Relaxed structures: Pb(111) on TiO2(101) (rutile structure)

The metal film is strained to fit the substrate, and the learned potential PET-MAD placed it. DFT then relaxed the substrate's upper half and the film's two nearest planes, with the rest of the film rigid.

The strained film alone (36 Pb atoms), relaxed in r2SCAN+rVV10:
36
Lattice="-5.4516 9.1667 0 -5.4516 -9.1667 0 0 0 31.1447" pbc="T T F"
Pb -5.387 -4.895 17.031
Pb -7.237 -1.813 17.02
Pb -3.558 -1.835 17.025
Pb -5.371 1.186 17.041
Pb -7.134 4.271 17.026
Pb -3.584 4.258 17.022
Pb -5.382 7.391 17.027
Pb -1.742 1.234 17.056
Pb -9.019 1.27 17.06
Pb -5.382 -6.912 19.703
Pb -7.215 -3.895 19.679
Pb -3.545 -3.898 19.677
Pb -5.39 -0.859 19.69
Pb -9.028 -0.805 19.69
Pb -1.736 -0.822 19.696
Pb -7.183 2.206 19.697
Pb -3.57 2.189 19.702
Pb -5.366 5.271 19.688
Pb -5.378 -9.01 22.609
Pb -7.195 -5.954 22.609
Pb -3.56 -5.954 22.609
Pb -9.012 -2.899 22.609
Pb -5.378 -2.899 22.609
Pb -1.743 -2.899 22.609
Pb -7.195 0.157 22.609
Pb -3.56 0.157 22.609
Pb -5.378 3.212 22.609
Pb -5.378 -4.936 25.469
Pb -7.195 -1.88 25.469
Pb -3.56 -1.88 25.469
Pb -9.012 1.175 25.469
Pb -5.378 1.175 25.469
Pb -1.743 1.175 25.469
Pb -7.195 4.231 25.469
Pb -3.56 4.231 25.469
Pb -5.378 7.286 25.469

The substrate's slab alone (64 O and 32 Ti atoms), relaxed in r2SCAN+rVV10:
96
Lattice="-5.4516 9.1667 0 -5.4516 -9.1667 0 0 0 31.1447" pbc="T T F"
O -4.374 -5.907 5.5
O -7.1 -5.552 5.5
O -9.826 -1.323 5.5
O -4.374 -1.323 5.5
O -7.1 -0.968 5.5
O -1.648 -0.968 5.5
O -4.374 3.26 5.5
O -7.1 3.615 5.5
Ti -5.825 -6.633 6.308
Ti -3.099 -4.825 6.308
Ti -5.825 -2.05 6.308
Ti -8.551 -0.242 6.308
Ti -3.099 -0.242 6.308
Ti -5.825 2.533 6.308
Ti -3.099 4.341 6.308
Ti -5.825 7.117 6.308
O -4.751 -3.677 6.947
O -7.477 -3.198 6.947
O -2.025 -3.198 6.947
O -10.203 0.906 6.947
O -4.751 0.906 6.947
O -7.477 1.386 6.947
O -2.025 1.386 6.947
O -4.751 5.489 6.947
O -5.959 -5.957 7.987
O -5.959 -1.374 7.987
O -8.685 -0.917 7.987
O -3.234 -0.917 7.987
O -5.959 3.209 7.987
O -8.685 3.666 7.987
O -3.234 3.666 7.987
O -5.959 7.793 7.987
Ti -4.836 -4.426 8.648
Ti -7.561 -2.449 8.649
Ti -2.11 -2.449 8.649
Ti -10.287 0.157 8.648
Ti -4.836 0.157 8.648
Ti -7.561 2.135 8.649
Ti -2.11 2.135 8.649
Ti -4.836 4.74 8.648
O -6.348 -3.686 9.462
O -3.622 -3.189 9.462
O -6.348 0.897 9.462
O -0.896 0.897 9.462
O -9.074 1.395 9.462
O -3.622 1.395 9.462
O -6.348 5.48 9.462
O -3.622 5.978 9.462
O -4.813 -5.472 10.417
O -7.539 -1.403 10.417
O -2.087 -1.403 10.417
O -10.265 -0.889 10.417
O -4.813 -0.889 10.417
O -7.539 3.181 10.417
O -2.087 3.181 10.417
O -4.813 3.695 10.417
Ti -6.335 -4.74 11.237
Ti -9.06 -2.134 11.237
Ti -3.609 -2.134 11.237
Ti -6.335 -0.157 11.237
Ti -0.883 -0.157 11.237
Ti -9.06 2.449 11.237
Ti -3.609 2.449 11.237
Ti -6.335 4.426 11.237
O -5.208 -7.791 11.9
O -7.934 -3.667 11.9
O -2.482 -3.667 11.9
O -5.208 -3.208 11.9
O -7.934 0.917 11.9
O -2.482 0.917 11.9
O -5.208 1.375 11.9
O -5.208 5.959 11.9
O -3.691 -5.969 12.939
O -6.417 -5.489 12.939
O -9.143 -1.385 12.939
O -3.691 -1.385 12.939
O -6.417 -0.906 12.939
O -0.966 -0.906 12.939
O -3.691 3.198 12.939
O -6.417 3.677 12.939
Ti -5.341 -7.117 13.58
Ti -8.067 -4.341 13.58
Ti -2.616 -4.341 13.58
Ti -5.342 -2.533 13.58
Ti -8.067 0.242 13.58
Ti -2.616 0.242 13.58
Ti -5.341 2.05 13.58
Ti -5.342 6.633 13.58
O -4.068 -3.615 14.387
O -6.793 -3.26 14.387
O -9.519 0.968 14.387
O -4.068 0.968 14.387
O -6.793 1.324 14.387
O -1.342 1.324 14.387
O -4.068 5.552 14.387
O -6.793 5.907 14.387

The strained film alone (36 Pb atoms), relaxed in r2SCAN+rVV10:
36
Lattice="-5.4516 9.1667 0 -5.4516 -9.1667 0 0 0 31.1447" pbc="T T F"
Pb -5.365 -4.83 16.824
Pb -7.183 -1.775 16.824
Pb -3.548 -1.775 16.824
Pb -9 1.281 16.824
Pb -5.365 1.281 16.824
Pb -1.731 1.281 16.824
Pb -7.183 4.336 16.824
Pb -3.548 4.337 16.824
Pb -5.365 7.392 16.824
Pb -5.364 -6.886 19.477
Pb -7.181 -3.83 19.477
Pb -3.547 -3.83 19.477
Pb -8.998 -0.774 19.477
Pb -5.364 -0.774 19.477
Pb -1.729 -0.774 19.477
Pb -7.181 2.281 19.477
Pb -3.547 2.281 19.477
Pb -5.364 5.337 19.477
Pb -5.367 -8.952 22.385
Pb -7.184 -5.896 22.385
Pb -3.55 -5.896 22.385
Pb -9.001 -2.841 22.385
Pb -5.367 -2.841 22.385
Pb -1.733 -2.841 22.385
Pb -7.184 0.215 22.385
Pb -3.55 0.215 22.385
Pb -5.367 3.27 22.385
Pb -5.367 -4.878 25.245
Pb -7.184 -1.822 25.245
Pb -3.55 -1.822 25.245
Pb -9.002 1.233 25.245
Pb -5.367 1.233 25.245
Pb -1.733 1.233 25.245
Pb -7.184 4.289 25.245
Pb -3.55 4.289 25.245
Pb -5.367 7.344 25.245
